Relaxed structures from a DFT study of the (43-71) twin boundary in WC-type TaN

They can include metastable forms and reference structures, such as a clean host or a free molecule. Learned potentials proposed many of the starting structures, and made any amorphous part.

One form of the boundary (58 N and 58 Ta atoms), relaxed in r2SCAN:
116
Lattice="5.8473 0 0 2.0575 8.9043 0 0 0 25.0964" pbc="T T T"
N 4.443 8.405 0.05
Ta 5.215 6.338 0.383
N 3.022 5.927 0.455
N 1.593 3.473 0.85
Ta 3.78 3.877 0.777
Ta 2.35 1.407 1.192
N 6.025 0.995 1.255
Ta 3.006 7.815 1.629
N 6.663 7.394 1.694
N 5.227 4.95 2.114
Ta 1.581 5.351 2.062
Ta 5.986 2.89 2.43
N 3.803 2.482 2.474
Ta 4.578 0.401 2.81
N 4.433 8.89 2.927
Ta 5.242 6.837 3.301
N 3.043 6.388 3.406
Ta 3.78 4.355 3.729
N 1.582 3.976 3.808
N 6.006 1.491 4.083
Ta 2.325 1.89 4.083
N 6.751 7.906 4.542
Ta 3.031 8.324 4.537
N 5.314 5.379 4.917
Ta 1.536 5.813 5.045
N 3.819 2.854 5.184
Ta 5.919 3.323 5.408
Ta 4.517 0.83 5.554
N 4.002 7.822 6.511
Ta 4.557 5.924 6.669
Ta 1.323 0.864 6.866
Ta 2.795 3.439 6.997
N 3.373 1.313 7.141
N 4.889 3.886 7.275
N 6.358 6.446 7.591
Ta 5.513 8.35 8.085
N 5.623 0.021 8.152
Ta 4.901 2.037 8.397
N 1.268 2.483 8.434
Ta 6.346 4.539 8.66
N 2.632 4.89 8.807
Ta 1.946 6.976 9.129
N 4.086 7.463 9.387
Ta 1.263 0.567 9.677
N 3.46 0.971 9.755
Ta 2.687 3.058 10.002
N 4.887 3.472 10.077
Ta 4.123 5.518 10.378
N 6.318 5.918 10.454
Ta 5.549 7.98 10.885
N 7.732 8.388 10.937
Ta 4.903 1.566 11.288
N 1.249 1.992 11.35
Ta 6.328 4.045 11.655
N 2.676 4.449 11.732
Ta 1.92 6.501 12.069
N 4.1 6.91 12.16
Ta 1.271 0.081 12.522
N 3.462 0.499 12.598
Ta 2.69 2.567 12.931
N 4.883 2.977 13.003
Ta 4.125 5.027 13.325
N 6.312 5.431 13.398
Ta 5.555 7.497 13.741
N 1.879 7.909 13.803
Ta 4.899 1.089 14.177
N 1.242 1.51 14.242
Ta 6.324 3.553 14.61
N 2.677 3.954 14.663
Ta 1.919 6.014 14.978
N 4.101 6.422 15.022
Ta 3.327 8.504 15.358
N 3.471 0.015 15.475
Ta 2.663 2.067 15.849
N 4.862 2.516 15.954
Ta 4.125 4.55 16.277
N 6.323 4.929 16.356
Ta 5.579 7.014 16.631
N 1.899 7.413 16.631
Ta 4.873 0.58 17.086
N 1.154 0.998 17.091
N 2.591 3.526 17.465
Ta 6.369 3.091 17.593
N 4.086 6.051 17.732
Ta 1.985 5.582 17.956
Ta 3.387 8.074 18.103
N 3.902 1.082 19.059
Ta 3.348 2.981 19.217
Ta 6.581 8.04 19.415
Ta 5.109 5.465 19.545
N 4.531 7.591 19.689
N 3.016 5.018 19.823
N 1.547 2.458 20.139
Ta 2.391 0.554 20.633
N 2.282 8.883 20.7
Ta 3.003 6.867 20.945
N 6.637 6.421 20.982
Ta 1.559 4.365 21.208
N 5.273 4.014 21.355
Ta 5.959 1.928 21.678
N 3.819 1.442 21.935
Ta 6.642 8.337 22.226
N 4.445 7.934 22.303
N 3.018 5.432 22.625
Ta 5.218 5.846 22.55
Ta 3.782 3.386 22.926
N 1.587 2.986 23.003
Ta 2.356 0.924 23.433
N 0.173 0.517 23.486
Ta 3.001 7.338 23.836
N 6.656 6.912 23.898
Ta 1.576 4.859 24.203
N 5.229 4.455 24.28
Ta 5.985 2.403 24.617
N 3.805 1.994 24.708
Ta 6.634 8.823 25.07

One form of the boundary (60 N and 60 Ta atoms), relaxed in r2SCAN:
120
Lattice="5.8473 0 0 2.0575 8.9043 0 0 0 25.8825" pbc="T T T"
N 4.363 8.399 0.035
N 2.94 5.926 0.433
Ta 5.127 6.334 0.356
Ta 3.702 3.875 0.802
N 1.515 3.464 0.875
Ta 2.277 1.404 1.219
N 5.946 0.99 1.276
Ta 2.923 7.819 1.608
N 6.576 7.397 1.655
Ta 1.495 5.341 2.026
N 5.141 4.93 2.115
N 3.735 2.489 2.53
Ta 5.918 2.875 2.476
Ta 4.49 0.404 2.825
N 4.368 8.901 2.923
Ta 5.124 6.84 3.239
N 2.973 6.405 3.361
N 1.513 3.898 3.83
Ta 3.72 4.328 3.77
N 5.931 1.455 4.154
Ta 2.265 1.876 4.166
N 6.629 7.923 4.399
Ta 2.915 8.335 4.505
Ta 1.405 5.872 4.827
N 5.247 5.339 4.866
N 3.784 2.842 5.317
Ta 5.85 3.246 5.48
Ta 4.434 0.722 5.689
N 2.929 5.303 6.175
Ta 4.921 5.907 6.768
N 4.14 7.781 6.909
Ta 2.153 7.133 7.022
Ta 1.41 0.881 7.1
Ta 2.858 3.485 7.305
N 3.45 1.344 7.371
N 5.05 3.917 7.497
N 6.42 6.431 8.206
Ta 5.609 8.396 8.427
N 7.83 8.871 8.489
Ta 4.998 2.04 8.651
N 1.356 2.466 8.736
Ta 6.431 4.523 9.091
N 2.689 4.887 9.245
Ta 2.011 6.97 9.713
N 4.173 7.466 9.803
Ta 1.355 0.566 10.027
N 3.548 0.975 10.081
Ta 2.777 3.049 10.352
N 4.976 3.467 10.42
Ta 4.193 5.52 10.802
N 6.375 5.908 10.922
Ta 5.614 7.995 11.288
N 1.963 8.418 11.354
Ta 4.987 1.574 11.637
N 1.331 1.993 11.708
Ta 6.41 4.04 12.049
N 2.76 4.447 12.135
Ta 1.995 6.502 12.518
N 4.176 6.912 12.582
Ta 1.352 0.091 12.909
N 3.542 0.505 12.976
Ta 2.778 2.57 13.297
N 4.965 2.978 13.374
Ta 4.203 5.029 13.743
N 6.39 5.44 13.816
Ta 5.628 7.5 14.161
N 1.959 7.915 14.218
Ta 4.981 1.085 14.55
N 1.329 1.507 14.597
Ta 6.41 3.564 14.968
N 2.764 3.974 15.056
Ta 1.986 6.03 15.417
N 4.17 6.415 15.472
Ta 3.414 8.5 15.766
N 3.537 0.003 15.865
Ta 2.78 2.065 16.18
N 4.932 2.499 16.302
Ta 4.185 4.576 16.711
N 6.392 5.007 16.771
Ta 5.64 7.029 17.107
N 1.974 7.45 17.095
N 1.276 0.981 17.34
Ta 4.99 0.569 17.446
Ta 6.5 3.033 17.768
N 2.658 3.566 17.807
N 4.121 6.062 18.258
Ta 2.055 5.658 18.421
Ta 3.471 8.183 18.63
N 4.976 3.601 19.116
Ta 2.984 2.997 19.709
N 3.765 1.123 19.85
Ta 5.752 1.772 19.964
Ta 6.495 8.023 20.041
Ta 5.047 5.419 20.246
N 4.455 7.561 20.312
N 2.854 4.987 20.439
N 1.485 2.473 21.147
N 0.075 0.034 21.431
Ta 2.296 0.508 21.368
Ta 2.907 6.864 21.592
N 6.549 6.438 21.677
Ta 1.474 4.381 22.032
N 5.216 4.018 22.186
N 3.732 1.438 22.744
Ta 5.894 1.934 22.654
N 4.357 7.929 23.022
Ta 6.549 8.338 22.968
Ta 5.128 5.855 23.294
N 2.928 5.437 23.362
Ta 3.712 3.384 23.743
N 1.529 2.996 23.864
Ta 2.291 0.909 24.229
N 5.942 0.486 24.295
N 6.574 6.912 24.65
Ta 2.918 7.331 24.578
Ta 1.494 4.864 24.991
N 5.145 4.457 25.076
N 3.729 1.992 25.523
Ta 5.91 2.403 25.459
Ta 6.553 8.813 25.85

One form of the boundary (58 N and 58 Ta atoms), relaxed in r2SCAN:
116
Lattice="5.8473 0 0 2.0575 8.9043 0 0 0 25.0731" pbc="T T T"
N 4.481 8.459 0.053
Ta 5.258 6.389 0.409
N 3.06 5.977 0.467
Ta 3.814 3.933 0.812
N 1.63 3.525 0.862
Ta 2.388 1.459 1.198
N 6.057 1.047 1.265
Ta 3.052 7.864 1.632
N 6.701 7.437 1.707
Ta 1.634 5.395 2.093
N 5.275 5.012 2.152
N 3.833 2.539 2.494
Ta 6.011 2.947 2.457
Ta 4.602 0.449 2.815
N 2.408 0.04 2.927
N 3.171 6.493 3.324
Ta 5.291 6.862 3.356
N 1.604 3.929 3.742
Ta 3.78 4.463 3.795
N 6.019 1.551 4.106
Ta 2.339 1.956 4.074
N 6.808 7.947 4.494
Ta 3.058 8.38 4.512
N 5.341 5.473 5.026
N 3.812 2.935 5.208
Ta 5.908 3.42 5.447
Ta 4.501 0.836 5.567
Ta 7.004 6.315 5.87
N 3.814 7.751 6.355
Ta 1.284 0.858 6.866
Ta 2.738 3.4 7.021
N 3.344 1.34 7.132
N 4.85 3.895 7.313
Ta 4.081 5.914 7.399
N 6.205 6.38 7.687
Ta 5.514 8.37 8.023
N 5.619 0.021 8.169
Ta 4.866 2.009 8.409
N 1.229 2.431 8.46
Ta 6.304 4.478 8.707
N 2.645 4.882 8.773
Ta 1.877 6.955 9.149
N 4.038 7.318 9.242
Ta 1.233 0.518 9.667
N 3.43 0.929 9.747
Ta 2.656 2.999 10.025
N 4.853 3.415 10.099
Ta 4.083 5.461 10.402
N 6.28 5.865 10.477
Ta 5.512 7.926 10.86
N 7.698 8.342 10.939
Ta 4.868 1.514 11.293
N 1.213 1.936 11.358
Ta 6.294 3.99 11.677
N 2.635 4.397 11.745
Ta 1.878 6.451 12.082
N 4.059 6.857 12.149
Ta 1.239 0.028 12.514
N 3.423 0.445 12.589
Ta 2.646 2.515 12.946
N 4.844 2.927 13.004
Ta 4.091 4.972 13.348
N 6.275 5.379 13.398
Ta 5.517 7.445 13.735
N 1.848 7.857 13.801
Ta 4.853 1.04 14.169
N 1.204 1.467 14.244
Ta 6.271 3.509 14.629
N 2.63 3.892 14.688
Ta 1.893 5.957 14.994
N 4.072 6.366 15.031
Ta 3.302 8.456 15.352
N 5.497 8.864 15.463
Ta 2.614 2.042 15.892
N 4.734 2.412 15.861
Ta 4.125 4.441 16.331
N 6.3 4.975 16.278
Ta 5.566 6.948 16.61
N 1.886 7.353 16.643
Ta 4.847 0.524 17.049
N 1.096 0.958 17.031
N 2.564 3.431 17.563
N 4.093 5.969 17.745
Ta 1.997 5.484 17.984
Ta 3.403 8.068 18.104
Ta 0.901 2.589 18.407
N 4.091 1.153 18.891
Ta 6.621 8.046 19.402
Ta 5.166 5.504 19.558
N 4.56 7.564 19.668
N 3.055 5.009 19.849
Ta 3.824 2.99 19.936
N 1.699 2.525 20.223
Ta 2.391 0.534 20.559
N 2.285 8.883 20.705
Ta 3.039 6.895 20.946
N 6.676 6.473 20.996
Ta 1.601 4.426 21.244
N 5.26 4.022 21.31
Ta 6.028 1.95 21.685
N 3.867 1.586 21.779
Ta 6.672 8.386 22.204
N 4.475 7.975 22.284
N 3.052 5.49 22.636
Ta 5.249 5.905 22.562
Ta 3.822 3.443 22.938
N 1.625 3.039 23.013
Ta 2.392 0.978 23.396
N 0.207 0.562 23.476
Ta 3.037 7.39 23.83
N 6.692 6.968 23.895
Ta 1.61 4.915 24.213
N 5.27 4.507 24.281
Ta 6.027 2.454 24.618
N 3.846 2.047 24.686
Ta 6.666 8.877 25.051

One form of the boundary (118 N and 118 Ta atoms), relaxed in r2SCAN:
236
Lattice="11.6946 0 0 2.0575 8.9043 0 0 0 25.4594" pbc="T T T"
N 3.37 3.987 0.239
Ta 5.557 4.396 0.16
Ta 11.419 4.393 0.185
N 9.23 3.972 0.252
N 7.811 1.503 0.642
Ta 4.137 1.913 0.565
Ta 9.996 1.913 0.588
N 1.948 1.502 0.66
Ta 4.762 8.357 0.993
Ta 10.626 8.354 1.001
N 8.436 7.939 1.061
N 2.579 7.954 1.073
Ta 3.333 5.888 1.403
Ta 9.201 5.88 1.416
N 7.015 5.467 1.463
N 12.862 5.473 1.475
N 5.584 2.978 1.85
Ta 1.93 3.395 1.835
Ta 7.791 3.393 1.814
N 11.442 2.973 1.916
Ta 6.354 0.913 2.204
N 4.148 0.506 2.292
N 10.01 0.522 2.345
Ta 0.512 0.927 2.28
Ta 6.975 7.354 2.649
N 4.783 6.959 2.696
N 10.661 6.966 2.715
Ta 12.83 7.371 2.663
Ta 5.542 4.884 2.997
Ta 11.43 4.877 3.047
N 3.348 4.486 3.124
N 9.249 4.472 3.143
Ta 4.125 2.414 3.432
Ta 10.034 2.398 3.543
N 1.964 1.966 3.638
N 7.851 1.985 3.56
Ta 4.764 8.821 3.945
N 8.415 8.359 3.986
N 2.568 8.459 4.043
Ta 10.668 8.838 3.983
N 6.972 5.943 4.319
N 12.848 5.976 4.336
Ta 3.305 6.382 4.329
Ta 9.176 6.362 4.321
N 5.629 3.491 4.621
Ta 7.75 3.918 4.651
N 11.572 3.484 4.785
Ta 2.008 3.928 4.789
Ta 6.241 1.401 4.945
N 4.226 0.894 5.039
N 10.148 0.953 5.145
Ta 0.421 1.397 5.235
N 4.808 7.342 5.454
N 10.675 7.342 5.458
Ta 6.885 7.736 5.635
Ta 12.756 7.837 5.72
Ta 5.437 5.244 5.818
Ta 11.376 5.301 5.819
N 7.639 0.909 6.384
N 2.956 3.344 6.766
Ta 3.77 1.537 6.857
N 8.851 3.371 6.918
Ta 6.795 2.842 7.019
Ta 2.354 5.313 7.189
Ta 8.25 5.34 7.159
Ta 3.858 7.93 7.314
Ta 9.667 7.885 7.35
N 4.394 5.82 7.447
N 10.305 5.775 7.449
N 11.809 8.34 7.64
N 5.977 8.389 7.575
Ta 9.06 1.466 7.825
N 11.141 1.978 8.088
N 5.274 1.984 8.218
Ta 10.413 3.912 8.429
Ta 4.498 3.956 8.453
N 6.726 4.446 8.53
N 12.551 4.457 8.53
Ta 5.965 6.489 8.707
Ta 11.814 6.477 8.746
N 2.329 6.92 8.786
N 8.182 6.885 8.78
Ta 5.341 0.053 9.076
Ta 11.215 0.059 9.073
N 1.626 0.416 9.207
N 7.534 0.417 9.204
Ta 0.954 2.505 9.533
Ta 6.772 2.495 9.68
N 8.963 2.913 9.693
N 3.081 2.987 9.765
Ta 2.327 5.001 10.046
Ta 8.186 4.994 10.03
N 4.525 5.418 10.113
N 10.381 5.399 10.106
Ta 3.752 7.491 10.37
Ta 9.61 7.47 10.378
N 5.955 7.9 10.437
N 11.807 7.88 10.46
Ta 3.118 1.049 10.779
Ta 8.993 1.022 10.804
N 5.303 1.428 10.914
N 11.191 1.443 10.871
Ta 4.537 3.515 11.283
Ta 10.416 3.498 11.253
N 6.741 3.933 11.345
N 12.589 3.912 11.321
Ta 5.969 5.999 11.65
Ta 11.821 5.992 11.66
N 2.318 6.418 11.732
N 8.158 6.414 11.714
Ta 7.393 8.469 12.038
Ta 13.251 8.465 12.055
N 3.746 8.874 12.127
N 9.587 8.87 12.126
Ta 0.928 2.024 12.47
Ta 6.771 2.023 12.496
N 3.1 2.433 12.561
N 8.962 2.436 12.552
Ta 2.333 4.511 12.915
Ta 8.195 4.509 12.89
N 4.522 4.932 12.981
N 10.382 4.917 12.969
Ta 3.756 6.992 13.317
Ta 9.615 6.991 13.295
N 5.941 7.401 13.371
N 11.805 7.402 13.389
Ta 8.99 0.547 13.723
Ta 3.126 0.55 13.731
N 5.316 0.965 13.791
N 11.173 0.951 13.803
Ta 4.551 3.024 14.146
Ta 10.419 3.016 14.133
N 0.89 3.431 14.204
N 6.737 3.438 14.193
Ta 5.961 5.511 14.544
Ta 11.822 5.509 14.564
N 2.31 5.931 14.646
N 8.168 5.926 14.58
Ta 7.398 7.991 14.933
Ta 13.24 7.977 15.009
N 9.604 8.398 15.022
N 3.742 8.382 15.075
Ta 0.922 1.534 15.392
Ta 6.777 1.551 15.378
N 3.091 1.938 15.445
N 8.969 1.945 15.426
Ta 8.211 4.02 15.726
Ta 2.323 4.027 15.777
N 4.503 4.433 15.873
N 10.404 4.418 15.854
Ta 9.627 6.49 16.161
Ta 3.719 6.507 16.273
N 5.902 6.92 16.289
N 11.788 6.938 16.367
Ta 3.084 0.066 16.713
Ta 8.988 0.083 16.675
N 5.337 0.545 16.716
N 11.184 0.446 16.772
N 6.78 2.961 17.049
Ta 4.576 2.542 17.051
Ta 10.447 2.522 17.058
N 0.904 2.929 17.066
Ta 6.002 4.987 17.381
N 8.123 5.414 17.35
Ta 11.744 4.976 17.519
N 2.18 5.42 17.514
Ta 7.511 7.503 17.675
N 9.526 8.011 17.769
N 3.604 7.951 17.875
Ta 13.331 7.507 17.965
N 3.077 1.562 18.188
N 8.944 1.562 18.184
Ta 6.867 1.168 18.365
Ta 0.996 1.067 18.45
Ta 2.376 3.604 18.549
Ta 8.315 3.661 18.548
N 6.113 7.995 19.114
N 10.796 5.56 19.495
N 4.902 5.533 19.648
Ta 9.982 7.367 19.586
Ta 6.957 6.062 19.749
Ta 5.502 3.564 19.888
Ta 11.398 3.591 19.919
Ta 9.894 0.974 20.044
Ta 4.085 1.019 20.079
N 3.447 3.129 20.179
N 9.358 3.084 20.177
N 7.775 0.515 20.304
N 1.943 0.564 20.37
Ta 4.692 7.439 20.555
N 2.611 6.926 20.818
N 8.479 6.92 20.948
Ta 9.255 4.949 21.182
Ta 3.339 4.992 21.159
N 1.201 4.447 21.259
N 7.026 4.458 21.259
Ta 7.787 2.415 21.437
N 5.57 2.019 21.51
N 11.424 1.984 21.516
Ta 1.938 2.428 21.476
Ta 2.537 8.846 21.803
Ta 8.411 8.851 21.805
N 6.219 8.487 21.933
N 12.126 8.488 21.936
Ta 12.798 6.399 22.263
N 4.789 5.991 22.423
Ta 6.98 6.409 22.409
N 10.671 5.918 22.494
N 3.371 3.505 22.836
N 9.227 3.486 22.843
Ta 5.566 3.91 22.759
Ta 11.425 3.904 22.776
Ta 4.142 1.434 23.108
Ta 10 1.413 23.1
N 1.945 1.024 23.19
N 7.797 1.004 23.167
Ta 4.759 7.882 23.534
Ta 10.634 7.855 23.509
N 2.562 7.462 23.601
N 8.449 7.476 23.643
Ta 3.336 5.406 23.983
Ta 9.215 5.389 24.012
N 1.163 4.992 24.05
N 7.011 4.971 24.075
N 5.594 2.491 24.443
Ta 1.931 2.913 24.39
Ta 7.783 2.905 24.379
N 11.434 2.486 24.462
Ta 0.502 0.439 24.785
Ta 6.359 0.435 24.768
N 4.165 0.034 24.856
N 10.007 0.031 24.857
Ta 6.981 6.882 25.226
Ta 12.824 6.881 25.199
N 4.79 6.468 25.282
N 10.652 6.471 25.291

The cleaved cell (58 N and 58 Ta atoms, net moment 0.8 μB), relaxed in r2SCAN:
116
Lattice="5.8473 0 0 2.0575 8.9043 0 0 0 38.0731" pbc="T T F"
Ta 2.002 7.23 6.955
N 3.953 7.808 7.031
Ta 1.302 0.897 7.264
N 3.28 1.423 7.405
Ta 2.722 3.42 7.668
N 4.708 3.926 7.812
Ta 4.11 5.928 8.073
N 6.276 6.418 8.141
Ta 5.49 8.413 8.425
N 7.671 8.789 8.489
Ta 4.839 1.996 8.792
N 1.176 2.408 8.89
Ta 6.264 4.469 9.2
N 2.623 4.88 9.347
Ta 1.854 6.93 9.715
N 4.059 7.342 9.782
Ta 1.216 0.507 10.098
N 3.418 0.915 10.163
Ta 2.64 2.986 10.503
N 4.842 3.387 10.576
Ta 4.077 5.444 10.938
N 6.257 5.853 10.992
Ta 5.495 7.928 11.338
N 7.681 8.345 11.407
Ta 4.859 1.503 11.74
N 1.196 1.916 11.814
Ta 6.282 3.97 12.165
N 2.624 4.377 12.242
Ta 1.866 6.437 12.585
N 4.047 6.855 12.646
Ta 1.226 0.021 12.985
N 3.411 0.438 13.052
Ta 2.637 2.499 13.422
N 4.834 2.908 13.476
Ta 4.084 4.955 13.844
N 6.264 5.365 13.889
Ta 5.506 7.436 14.218
N 1.839 7.85 14.281
Ta 4.843 1.029 14.64
N 1.194 1.451 14.714
Ta 6.266 3.492 15.113
N 2.623 3.877 15.17
Ta 1.886 5.943 15.481
N 4.065 6.354 15.516
Ta 3.293 8.444 15.828
N 5.488 8.855 15.939
N 4.726 2.395 16.338
Ta 2.606 2.031 16.365
Ta 4.121 4.426 16.819
N 6.296 4.964 16.765
Ta 5.558 6.937 17.092
N 1.878 7.342 17.123
Ta 4.841 0.511 17.527
N 1.094 0.944 17.502
N 2.563 3.417 18.052
N 4.087 5.959 18.228
Ta 1.991 5.472 18.466
Ta 3.399 8.062 18.582
Ta 0.899 2.56 18.889
N 4.088 1.147 19.363
Ta 6.614 8.041 19.884
Ta 5.161 5.498 20.041
N 4.553 7.557 20.149
N 3.048 5.003 20.332
Ta 3.818 2.984 20.411
N 1.695 2.521 20.708
Ta 2.379 0.529 21.035
N 2.272 8.875 21.193
Ta 3.031 6.889 21.427
N 6.667 6.467 21.481
Ta 1.593 4.421 21.722
N 5.251 4.016 21.789
Ta 6.019 1.944 22.162
N 3.858 1.578 22.258
Ta 6.665 8.379 22.687
N 4.466 7.967 22.766
Ta 5.24 5.9 23.044
N 3.044 5.483 23.116
Ta 3.814 3.436 23.414
N 1.619 3.031 23.492
Ta 2.387 0.969 23.872
N 0.201 0.552 23.957
Ta 3.032 7.382 24.313
N 6.686 6.96 24.381
Ta 1.601 4.908 24.69
N 5.264 4.498 24.757
Ta 6.022 2.442 25.088
N 3.841 2.034 25.164
Ta 6.663 8.865 25.53
N 4.48 8.449 25.612
N 3.052 5.971 26.026
Ta 5.251 6.385 25.974
Ta 3.806 3.924 26.345
N 1.623 3.517 26.408
Ta 2.39 1.442 26.744
N 6.059 1.035 26.814
Ta 3.058 7.86 27.194
N 6.699 7.446 27.279
Ta 1.606 5.395 27.628
N 5.252 4.986 27.677
N 3.823 2.517 28.042
Ta 6.025 2.917 27.983
Ta 4.612 0.454 28.379
N 2.424 0.051 28.487
N 3.119 6.483 28.87
Ta 5.307 6.864 29.052
N 1.623 3.915 29.279
Ta 3.758 4.433 29.255
Ta 2.407 1.916 29.634
N 6.065 1.486 29.713
Ta 2.965 8.322 29.965
N 6.752 8.077 30.131
N 5.228 5.372 30.453
Ta 5.905 3.57 30.724
N 3.947 2.915 30.762
Ta 4.533 0.973 31.118

The cleaved cell (58 N and 58 Ta atoms, net moment 1.1 μB), relaxed in r2SCAN:
116
Lattice="5.8473 0 0 2.0575 8.9043 0 0 0 38.0731" pbc="T T F"
N 1.689 4.844 6.46
Ta 6.139 3.572 6.866
Ta 1.962 6.593 7.323
N 3.81 7.74 7.541
Ta 1.226 0.899 7.815
N 3.211 1.436 7.986
Ta 2.611 3.427 8.188
N 4.77 3.962 8.266
Ta 4.106 5.957 8.665
N 6.292 6.444 8.694
Ta 5.467 8.434 8.953
N 7.63 8.902 9.105
Ta 4.82 1.996 9.367
N 1.179 2.392 9.533
Ta 6.277 4.463 9.822
N 2.612 4.857 9.925
Ta 1.842 6.961 10.251
N 4.047 7.347 10.326
Ta 1.199 0.522 10.669
N 3.388 0.915 10.733
Ta 2.629 2.98 11.09
N 4.83 3.4 11.133
Ta 4.058 5.452 11.507
N 6.252 5.875 11.557
Ta 5.48 7.938 11.899
N 7.661 8.356 11.973
Ta 4.838 1.513 12.318
N 1.179 1.922 12.399
Ta 6.266 3.98 12.742
N 2.608 4.389 12.819
Ta 1.849 6.45 13.147
N 4.032 6.864 13.21
Ta 1.209 0.03 13.555
N 3.394 0.444 13.625
Ta 2.621 2.508 13.997
N 4.818 2.919 14.051
Ta 4.066 4.965 14.414
N 6.248 5.375 14.459
Ta 5.489 7.446 14.787
N 1.82 7.859 14.85
Ta 4.826 1.037 15.213
N 1.176 1.46 15.288
Ta 6.247 3.502 15.687
N 2.606 3.888 15.743
Ta 1.867 5.954 16.05
N 4.047 6.365 16.086
Ta 3.275 8.454 16.4
N 5.47 8.864 16.51
Ta 2.588 2.04 16.94
N 4.708 2.406 16.91
N 6.277 4.974 17.336
Ta 4.101 4.436 17.39
Ta 5.54 6.947 17.662
N 1.86 7.352 17.694
Ta 4.821 0.522 18.098
N 1.073 0.955 18.076
N 2.543 3.427 18.622
N 4.069 5.968 18.799
Ta 1.973 5.483 19.038
Ta 3.38 8.071 19.153
Ta 0.883 2.572 19.463
N 4.064 1.154 19.937
Ta 6.597 8.05 20.455
Ta 5.143 5.507 20.612
N 4.536 7.566 20.719
N 3.031 5.012 20.904
Ta 3.802 2.992 20.985
N 1.678 2.533 21.282
Ta 2.363 0.539 21.604
N 2.255 8.885 21.762
Ta 3.014 6.899 21.998
N 6.651 6.476 22.052
Ta 1.578 4.43 22.296
N 5.236 4.026 22.365
Ta 6.002 1.954 22.734
N 3.841 1.588 22.83
N 4.45 7.976 23.336
Ta 6.648 8.389 23.256
Ta 5.225 5.909 23.616
N 3.03 5.492 23.691
Ta 3.8 3.445 23.989
N 1.603 3.042 24.068
Ta 2.369 0.98 24.442
N 0.183 0.564 24.529
Ta 3.014 7.391 24.881
N 6.669 6.968 24.951
N 5.248 4.51 25.341
Ta 1.586 4.918 25.266
N 3.82 2.049 25.738
Ta 6.005 2.455 25.668
Ta 6.642 8.878 26.096
N 4.461 8.46 26.175
Ta 5.236 6.393 26.545
N 3.044 5.979 26.597
Ta 3.801 3.928 26.937
N 1.598 3.526 26.981
Ta 2.36 1.455 27.312
N 6.034 1.058 27.388
N 6.68 7.452 27.835
Ta 3.036 7.866 27.756
Ta 1.61 5.399 28.205
N 5.255 5.006 28.327
N 3.815 2.528 28.62
Ta 6.024 2.939 28.605
Ta 4.581 0.457 28.935
N 2.382 0.045 29.052
N 3.129 6.483 29.471
Ta 5.247 6.915 29.519
N 1.689 3.958 29.742
Ta 3.709 4.391 29.879
Ta 2.327 1.951 30.178
N 6.023 1.415 30.26
Ta 2.9 8.318 30.53
N 6.672 8.095 30.691
N 3.791 2.918 31.332
Ta 4.427 1.075 31.613
